Relaxed crystal structures

La2ZnRhO6 (P21/c), relaxed in PBE:
{"group": "P2_1/c", "cell": {"a": 5.585, "b": 5.776, "c": 9.707, "beta": 125.19}, "sites": [["La", "4e", 0.2363, 0.056, 0.7494], ["Zn", "2a", 0, 0, 0], ["Rh", "2d", 0.5, 0, 0.5], ["O", "4e", 0.1585, 0.1983, 0.4518], ["O", "4e", 0.2576, 0.7102, 0.4506], ["O", "4e", 0.3458, 0.0263, 0.2544]]}

La2NiMnO6 (P21/c), relaxed in PBE:
{"group": "P2_1/c", "cell": {"a": 5.518, "b": 5.519, "c": 9.551, "beta": 125.41}, "sites": [["La", "4e", 0.2436, 0.0325, 0.7496], ["Ni", "2a", 0, 0, 0], ["Mn", "2d", 0.5, 0, 0.5], ["O", "4e", 0.1894, 0.2112, 0.463], ["O", "4e", 0.2523, 0.7249, 0.4622], ["O", "4e", 0.3275, 0.0112, 0.2577]]}

La2MgMnO6 (P21/c), relaxed in PBE:
{"group": "P2_1/c", "cell": {"a": 5.535, "b": 5.54, "c": 9.594, "beta": 125.47}, "sites": [["La", "4e", 0.2437, 0.0295, 0.75], ["Mg", "2a", 0, 0, 0], ["Mn", "2d", 0.5, 0, 0.5], ["O", "4e", 0.193, 0.2107, 0.4622], ["O", "4e", 0.2519, 0.7285, 0.461], ["O", "4e", 0.3317, 0.0133, 0.2601]]}

LiLa2FeO6 (P21/c), relaxed in PBE:
{"group": "P2_1/c", "cell": {"a": 5.489, "b": 5.481, "c": 9.496, "beta": 125.55}, "sites": [["La", "4e", 0.2447, 0.0317, 0.7494], ["Li", "2a", 0, 0, 0], ["Fe", "2d", 0.5, 0, 0.5], ["O", "4e", 0.2014, 0.2071, 0.4659], ["O", "4e", 0.2603, 0.7319, 0.4653], ["O", "4e", 0.328, 0.0096, 0.2635]]}

LaMnO4 (I41/amd), relaxed in PBE:
{"group": "I4_1/amd", "origin": 2, "cell": {"a": 7.497, "c": 6.492}, "sites": [["La", "4a", 0, 0.75, 0.125], ["Mn", "4b", 0, 0.25, 0.375], ["O", "16h", 0, 0.4247, 0.2077]]}

La2MnScO6 (P21/c), relaxed in PBE:
{"group": "P2_1/c", "cell": {"a": 5.652, "b": 5.885, "c": 9.628, "beta": 125.68}, "sites": [["La", "4e", 0.2387, 0.0538, 0.7505], ["Sc", "2a", 0, 0, 0], ["Mn", "2d", 0.5, 0, 0.5], ["O", "4e", 0.1667, 0.1959, 0.4567], ["O", "4e", 0.2444, 0.6918, 0.45], ["O", "4e", 0.3496, 0.0255, 0.2625]]}

NaLaMn2O6 (Imma), relaxed in PBE:
{"group": "Imma", "cell": {"a": 6.928, "b": 7.094, "c": 9.966}, "sites": [["La", "4b", 0, 0, 0.5], ["Na", "4d", 0.25, 0.25, 0.75], ["Mn", "4a", 0, 0, 0], ["Mn", "4c", 0.25, 0.25, 0.25], ["O", "4e", 0, 0.25, 0.9332], ["O", "4e", 0, 0.25, 0.3269], ["O", "16j", 0.205, 0.0505, 0.1241]]}
